Relaxed crystal structures

Cu2MgSiTeSe3 (Pmn21), relaxed in r2SCAN+rVV10:
{"group": "Pmn2_1", "cell": {"a": 8.097, "b": 6.805, "c": 6.677}, "sites": [["Cu", "4b", 0.2631, 0.3303, 0.005], ["Mg", "2a", 0, 0.8163, -0.005], ["Si", "2a", 0, 0.1703, 0.4749], ["Te", "2a", 0, 0.1954, 0.8503], ["Se", "2a", 0, 0.8454, 0.3816], ["Se", "4b", 0.228, 0.3419, 0.3618]]}
